Relaxed point defects in KBiS2 (R-3m)

Each is one defect in a periodic cell, named by the atoms that it adds and removes. Nearby atoms may have rearranged, and its site needn't be the most stable one. Unless it was free, the lattice is the bulk crystal's, which may come from another functional.

Bi in place of one S atom (Bi13K12S23, charge -1), loosely relaxed in r2SCAN+rVV10:
48
Lattice="-8.2088 2.3697 -7.3454 -2.0522 -8.2939 -7.3454 -10.261 1.1848 7.3454" pbc="T T T"
Bi -10.268 -3.56 -11.009
S -12.312 -2.356 -9.49
S -6.146 -5.974 -9.437
S -8.246 -2.328 -9.439
Bi -10.281 -5.935 -9.187
K -16.434 -4.753 -7.371
K -10.298 -1.189 -7.353
K -12.517 -4.607 -7.22
K -8.03 -4.63 -7.225
S -8.21 -7.117 -5.261
S -4.125 -7.086 -5.3
S -18.446 -3.54 -5.264
S -10.267 -3.549 -5.26
S -12.47 -0.09 -5.323
S -8.201 -0.034 -5.3
S -14.47 -3.538 -5.203
S -6.086 -3.516 -5.241
Bi -14.382 -5.946 -3.688
Bi -10.267 -5.926 -3.688
Bi -6.131 -5.917 -3.704
Bi -12.333 -2.349 -3.698
Bi -8.193 -2.344 -3.704
Bi -4.04 -2.335 -3.737
Bi -14.356 1.159 -3.697
Bi -10.244 1.197 -3.71
Bi -6.159 1.181 -3.659
Bi -16.47 -2.398 -3.647
S -10.255 -1.193 -2.167
S -12.317 2.376 -2.167
S -12.298 -4.739 -2.114
S -8.194 -4.734 -2.128
S -14.35 -1.179 -2.1
S -6.143 -1.187 -2.144
S -2.033 -1.176 -2.091
S -16.41 2.381 -2.114
K -6.212 -3.587 -0.058
K -12.218 0.059 -0.085
K -12.302 -7.107 -0.006
K -10.278 -3.567 -0.026
K -14.316 -3.537 -0.019
K -16.373 0.03 -0.018
K -4.125 -0.028 -0.009
K -8.198 -0.242 0.125
S -12.277 -2.209 2.017
S -14.209 1.138 2.02
S -8.247 -2.466 2.142
S -10.225 1.214 2.095
Bi -10.288 -1.19 3.656

Bi in place of one K atom (Bi13K11S24, charge +2), relaxed in r2SCAN+rVV10:
48
Lattice="-8.2088 2.3697 -7.3454 -2.0522 -8.2939 -7.3454 -10.261 1.1848 7.3454" pbc="T T T"
Bi -10.244 -3.55 -11.095
S -10.251 -5.918 -9.541
S -6.236 -5.906 -9.478
S -12.315 -2.443 -9.517
S -8.236 -2.448 -9.485
K -12.292 -4.78 -7.348
K -16.315 -4.729 -7.35
K -8.234 -4.748 -7.312
K -4.123 -4.711 -7.344
K -10.322 -1.274 -7.341
S -3.985 -7.202 -5.487
S -18.586 -3.618 -5.488
S -8.221 0.126 -5.453
S -8.288 -7.143 -5.179
S -14.303 -3.593 -5.174
S -10.334 -3.602 -5.177
S -6.065 -3.495 -5.226
S -12.422 -0.073 -5.155
Bi -6.161 -5.919 -3.664
Bi -12.32 -2.362 -3.683
Bi -8.203 -2.365 -3.674
Bi -4.133 -2.387 -3.701
Bi -14.371 1.181 -3.676
Bi -10.202 1.216 -3.702
Bi -6.143 1.194 -3.741
Bi -10.315 -5.962 -3.649
Bi -14.382 -5.94 -3.604
Bi -16.394 -2.358 -3.647
S -8.095 -4.684 -2.193
S -10.191 -1.132 -2.17
S -6.219 -1.149 -2.169
S -12.242 2.406 -2.171
S -14.462 -1.238 -2.122
S -12.3 -4.897 -1.861
S -1.933 -1.125 -1.858
S -16.519 2.446 -1.889
Bi -12.321 -7.1 -0.009
K -6.158 -3.557 -0.002
K -10.197 -3.466 -0.008
K -16.405 -0.022 -0.003
K -12.291 0.011 -0.036
K -8.233 0.04 -0.001
K -4.211 -0.015 0.002
S -12.291 -2.294 2.133
S -14.284 1.166 2.135
S -8.21 -2.3 2.167
S -10.273 1.179 2.192
Bi -10.276 -1.194 3.737
